Relaxed structures from a DFT study of CH3Br adsorbed on Si-terminated Mo3Si(110)

They can include metastable forms and reference structures, such as a clean host or a free molecule. Learned potentials proposed many of the starting structures, and made any amorphous part.

A slab (BrCH3Mo48Si24), relaxed in rev-vdW-DF2 with the first 32 atoms held:
77
Lattice="11.9807 0 0 -3.9936 11.2955 0 0 0 25" pbc="T T F"
Si 5.99 0 6
Si 9.984 1.412 6
Si 1.997 2.824 6
Si 5.99 4.236 6
Si -1.997 5.648 6
Si 1.997 7.06 6
Si 5.99 8.472 6
Si -1.997 9.884 6
Mo 0.499 0.706 6.865
Mo 3.494 0.706 6.865
Mo -0.499 3.53 6.865
Mo 8.486 3.53 6.865
Mo 4.493 6.354 6.865
Mo 7.488 6.354 6.865
Mo 0.499 9.178 6.865
Mo 3.494 9.178 6.865
Mo 7.987 0.706 7.729
Mo 5.99 2.118 7.729
Mo 3.994 3.53 7.729
Mo 1.997 4.942 7.729
Mo 0 6.354 7.729
Mo -1.997 7.766 7.729
Mo 7.987 9.178 7.729
Mo 5.99 10.589 7.729
Mo 1.498 2.118 8.594
Mo 10.483 2.118 8.594
Mo 6.489 4.942 8.594
Mo 9.485 4.942 8.594
Mo 2.496 7.766 8.594
Mo 5.491 7.766 8.594
Mo -1.498 10.589 8.594
Mo 1.498 10.589 8.594
Si 0.008 0.017 9.437
Si 3.989 1.398 9.439
Si 8 2.835 9.437
Si -0.009 4.224 9.434
Si 4.002 5.662 9.434
Si 7.977 7.05 9.438
Si 0.01 8.485 9.433
Si 3.992 9.88 9.448
Mo 9.422 0.618 10.331
Mo 6.564 0.776 10.318
Mo 5.431 3.445 10.315
Mo 2.557 3.616 10.316
Mo 1.439 6.27 10.319
Mo -1.436 6.44 10.316
Mo -2.556 9.093 10.316
Mo 6.533 9.272 10.312
Mo 2.002 0.712 11.159
Mo 0.003 2.125 11.158
Mo 9.99 3.535 11.159
Mo 7.991 4.948 11.157
Mo 5.989 6.351 11.154
Mo 3.991 7.769 11.162
Mo 1.998 9.174 11.161
Mo -0.003 10.586 11.156
Mo 4.447 2.066 12.108
Mo 7.549 2.206 12.077
Mo 0.452 4.875 12.1
Mo 3.54 5.008 12.102
Mo 8.451 7.703 12.107
Mo -0.451 7.832 12.103
Mo 7.545 10.672 12.079
Mo 4.42 10.484 12.223
Si 6.009 0.085 12.668
Si 9.938 1.346 12.688
Si 2.042 2.891 12.688
Si 5.948 4.177 12.684
Si -1.949 5.714 12.688
Si 1.954 6.999 12.69
Si 6.06 8.521 12.66
Si -2.041 9.825 12.686
Br 4.055 10.307 14.965
H 6.467 10.791 15.491
H 6.114 9.028 15.706
C 5.779 10.049 15.908
H 5.569 10.22 16.967

A slab (BrCH3Mo48Si24), relaxed in rev-vdW-DF2 with the first 32 atoms held:
77
Lattice="11.9807 0 0 -3.9936 11.2955 0 0 0 25" pbc="T T F"
Si 5.99 0 6
Si 9.984 1.412 6
Si 1.997 2.824 6
Si 5.99 4.236 6
Si -1.997 5.648 6
Si 1.997 7.06 6
Si 5.99 8.472 6
Si -1.997 9.884 6
Mo 0.499 0.706 6.865
Mo 3.494 0.706 6.865
Mo -0.499 3.53 6.865
Mo 8.486 3.53 6.865
Mo 4.493 6.354 6.865
Mo 7.488 6.354 6.865
Mo 0.499 9.178 6.865
Mo 3.494 9.178 6.865
Mo 7.987 0.706 7.729
Mo 5.99 2.118 7.729
Mo 3.994 3.53 7.729
Mo 1.997 4.942 7.729
Mo 0 6.354 7.729
Mo -1.997 7.766 7.729
Mo 7.987 9.178 7.729
Mo 5.99 10.589 7.729
Mo 1.498 2.118 8.594
Mo 10.483 2.118 8.594
Mo 6.489 4.942 8.594
Mo 9.485 4.942 8.594
Mo 2.496 7.766 8.594
Mo 5.491 7.766 8.594
Mo -1.498 10.589 8.594
Mo 1.498 10.589 8.594
Si 0.002 0.003 9.449
Si 3.983 1.398 9.435
Si 7.997 2.833 9.438
Si -0.009 4.221 9.435
Si 4.002 5.66 9.434
Si 7.974 7.047 9.436
Si 0.005 8.484 9.438
Si 3.986 9.867 9.436
Mo 9.441 0.613 10.314
Mo 6.549 0.791 10.316
Mo 5.43 3.444 10.316
Mo 2.555 3.614 10.318
Mo 1.437 6.268 10.316
Mo -1.437 6.438 10.316
Mo -2.569 9.106 10.314
Mo 6.552 9.266 10.331
Mo 1.993 0.705 11.166
Mo 0 2.114 11.166
Mo 9.985 3.531 11.157
Mo 7.984 4.934 11.158
Mo 5.987 6.349 11.159
Mo 3.99 7.761 11.159
Mo 1.991 9.172 11.158
Mo 0.001 10.59 11.157
Mo 4.447 2.053 12.103
Mo 7.525 2.179 12.108
Mo 0.453 4.877 12.103
Mo 3.545 5.013 12.099
Mo 8.431 7.681 12.077
Mo -0.454 7.82 12.108
Mo 4.431 10.51 12.077
Mo 7.555 10.685 12.22
Si 6.031 0.059 12.685
Si 9.913 1.357 12.668
Si 2.044 2.891 12.684
Si 5.944 4.17 12.688
Si -1.954 5.706 12.685
Si 1.95 6.994 12.688
Si 6.036 8.537 12.688
Si -2.025 9.799 12.669
Br 7.562 10.694 15.029
H 1.669 0.791 15.184
H 0.191 1.837 15.185
C 0.669 0.945 15.6
H 0.664 0.936 16.693

A slab (BrCH3Mo48Si24), relaxed in rev-vdW-DF2 with the first 32 atoms held:
77
Lattice="11.9807 0 0 -3.9936 11.2955 0 0 0 25" pbc="T T F"
Si 5.99 0 6
Si 9.984 1.412 6
Si 1.997 2.824 6
Si 5.99 4.236 6
Si -1.997 5.648 6
Si 1.997 7.06 6
Si 5.99 8.472 6
Si -1.997 9.884 6
Mo 0.499 0.706 6.865
Mo 3.494 0.706 6.865
Mo -0.499 3.53 6.865
Mo 8.486 3.53 6.865
Mo 4.493 6.354 6.865
Mo 7.488 6.354 6.865
Mo 0.499 9.178 6.865
Mo 3.494 9.178 6.865
Mo 7.987 0.706 7.729
Mo 5.99 2.118 7.729
Mo 3.994 3.53 7.729
Mo 1.997 4.942 7.729
Mo 0 6.354 7.729
Mo -1.997 7.766 7.729
Mo 7.987 9.178 7.729
Mo 5.99 10.589 7.729
Mo 1.498 2.118 8.594
Mo 10.483 2.118 8.594
Mo 6.489 4.942 8.594
Mo 9.485 4.942 8.594
Mo 2.496 7.766 8.594
Mo 5.491 7.766 8.594
Mo -1.498 10.589 8.594
Mo 1.498 10.589 8.594
Si 0.009 0.014 9.434
Si 3.983 1.403 9.438
Si 7.997 2.837 9.433
Si -0.001 4.233 9.448
Si 4.002 5.665 9.437
Si 7.982 7.046 9.439
Si 0.013 8.483 9.437
Si 3.984 9.871 9.434
Mo 9.426 0.622 10.319
Mo 6.551 0.792 10.316
Mo 5.431 3.445 10.316
Mo 2.54 3.625 10.312
Mo 1.435 6.266 10.331
Mo -1.423 6.424 10.318
Mo -2.556 9.092 10.315
Mo 6.55 9.264 10.316
Mo 1.995 0.703 11.154
Mo -0.003 2.12 11.162
Mo 9.985 3.526 11.161
Mo 7.984 4.938 11.156
Mo 5.995 6.36 11.159
Mo 3.997 7.773 11.158
Mo 2.002 9.183 11.159
Mo 0.004 10.596 11.158
Mo 4.457 2.056 12.107
Mo 7.536 2.184 12.103
Mo 3.551 5.024 12.079
Mo 8.44 7.714 12.108
Mo -0.438 7.854 12.078
Mo 4.445 10.523 12.1
Mo 7.534 10.656 12.102
Mo 0.425 4.835 12.223
Si 6.038 0.066 12.688
Si 9.941 1.351 12.691
Si 2.067 2.873 12.659
Si 5.946 4.177 12.686
Si -1.979 5.732 12.668
Si 1.951 6.993 12.689
Si 6.036 8.539 12.688
Si -2.039 9.825 12.684
Br 0.047 4.656 14.961
H 2.475 5.033 15.509
H 2.045 3.285 15.709
C 1.752 4.318 15.915
H 1.541 4.49 16.974

A slab (BrCH3Mo48Si24), relaxed in rev-vdW-DF2 with the first 32 atoms held:
77
Lattice="11.9807 0 0 -3.9936 11.2955 0 0 0 25" pbc="T T F"
Si 5.99 0 6
Si 9.984 1.412 6
Si 1.997 2.824 6
Si 5.99 4.236 6
Si -1.997 5.648 6
Si 1.997 7.06 6
Si 5.99 8.472 6
Si -1.997 9.884 6
Mo 0.499 0.706 6.865
Mo 3.494 0.706 6.865
Mo -0.499 3.53 6.865
Mo 8.486 3.53 6.865
Mo 4.493 6.354 6.865
Mo 7.488 6.354 6.865
Mo 0.499 9.178 6.865
Mo 3.494 9.178 6.865
Mo 7.987 0.706 7.729
Mo 5.99 2.118 7.729
Mo 3.994 3.53 7.729
Mo 1.997 4.942 7.729
Mo 0 6.354 7.729
Mo -1.997 7.766 7.729
Mo 7.987 9.178 7.729
Mo 5.99 10.589 7.729
Mo 1.498 2.118 8.594
Mo 10.483 2.118 8.594
Mo 6.489 4.942 8.594
Mo 9.485 4.942 8.594
Mo 2.496 7.766 8.594
Mo 5.491 7.766 8.594
Mo -1.498 10.589 8.594
Mo 1.498 10.589 8.594
Si 0.009 0.012 9.438
Si 3.985 1.398 9.437
Si 7.997 2.837 9.438
Si -0.01 4.223 9.437
Si 4.004 5.663 9.439
Si 7.978 7.047 9.438
Si 0.01 8.486 9.438
Si 3.984 9.87 9.439
Mo 9.427 0.622 10.319
Mo 6.55 0.791 10.318
Mo 5.431 3.446 10.316
Mo 2.556 3.615 10.314
Mo 1.438 6.268 10.317
Mo -1.438 6.439 10.317
Mo -2.556 9.094 10.319
Mo 6.55 9.263 10.32
Mo 1.997 0.709 11.159
Mo 0.003 2.12 11.158
Mo 9.985 3.53 11.163
Mo 7.987 4.941 11.163
Mo 5.99 6.354 11.164
Mo 3.993 7.765 11.164
Mo 1.997 9.177 11.164
Mo 0 10.59 11.163
Mo 4.444 2.056 12.101
Mo 7.534 2.185 12.104
Mo 0.457 4.874 12.104
Mo 3.531 4.993 12.108
Mo 8.439 7.698 12.104
Mo -0.452 7.829 12.105
Mo 4.448 10.525 12.106
Mo 7.535 10.656 12.108
Si 6.035 0.065 12.687
Si 9.941 1.35 12.688
Si 2.034 2.877 12.698
Si 5.943 4.172 12.688
Si -1.95 5.711 12.687
Si 1.952 6.993 12.689
Si 6.036 8.536 12.69
Si -2.043 9.818 12.686
H 3.342 0.423 14.767
Br 1.402 1.77 15.617
C 3.196 0.983 15.698
H 3.91 1.807 15.786
H 3.224 0.328 16.573

A slab (BrCH3Mo48Si24), relaxed in rev-vdW-DF2 with the first 32 atoms held:
77
Lattice="11.9807 0 0 -3.9936 11.2955 0 0 0 25" pbc="T T F"
Si 5.99 0 6
Si 9.984 1.412 6
Si 1.997 2.824 6
Si 5.99 4.236 6
Si -1.997 5.648 6
Si 1.997 7.06 6
Si 5.99 8.472 6
Si -1.997 9.884 6
Mo 0.499 0.706 6.865
Mo 3.494 0.706 6.865
Mo -0.499 3.53 6.865
Mo 8.486 3.53 6.865
Mo 4.493 6.354 6.865
Mo 7.488 6.354 6.865
Mo 0.499 9.178 6.865
Mo 3.494 9.178 6.865
Mo 7.987 0.706 7.729
Mo 5.99 2.118 7.729
Mo 3.994 3.53 7.729
Mo 1.997 4.942 7.729
Mo 0 6.354 7.729
Mo -1.997 7.766 7.729
Mo 7.987 9.178 7.729
Mo 5.99 10.589 7.729
Mo 1.498 2.118 8.594
Mo 10.483 2.118 8.594
Mo 6.489 4.942 8.594
Mo 9.485 4.942 8.594
Mo 2.496 7.766 8.594
Mo 5.491 7.766 8.594
Mo -1.498 10.589 8.594
Mo 1.498 10.589 8.594
Si 0.009 0.013 9.433
Si 3.982 1.403 9.439
Si 7.997 2.837 9.434
Si -0.002 4.234 9.448
Si 4 5.664 9.437
Si 7.982 7.047 9.438
Si 0.014 8.485 9.437
Si 3.985 9.871 9.434
Mo 9.425 0.622 10.319
Mo 6.551 0.792 10.316
Mo 5.431 3.445 10.315
Mo 2.537 3.624 10.319
Mo 1.435 6.265 10.331
Mo -1.423 6.426 10.312
Mo -2.556 9.093 10.316
Mo 6.55 9.264 10.316
Mo 1.994 0.702 11.156
Mo -0.004 2.117 11.16
Mo 9.987 3.528 11.162
Mo 7.985 4.939 11.154
Mo 5.995 6.359 11.158
Mo 3.996 7.773 11.159
Mo 2.002 9.183 11.158
Mo 0.004 10.596 11.159
Mo 4.459 2.057 12.108
Mo 7.535 2.183 12.102
Mo 3.556 5.029 12.078
Mo 8.439 7.712 12.107
Mo -0.441 7.847 12.079
Mo 4.446 10.523 12.1
Mo 7.535 10.657 12.103
Mo 0.423 4.836 12.223
Si 6.038 0.065 12.688
Si 9.941 1.351 12.69
Si 2.07 2.868 12.668
Si 5.949 4.176 12.684
Si -1.974 5.73 12.659
Si 1.949 6.994 12.689
Si 6.037 8.539 12.688
Si -2.037 9.823 12.686
Br 0.377 4.422 14.961
H -0.079 6.837 15.509
H -1.583 5.846 15.702
C -0.512 5.916 15.913
H -0.283 5.774 16.972
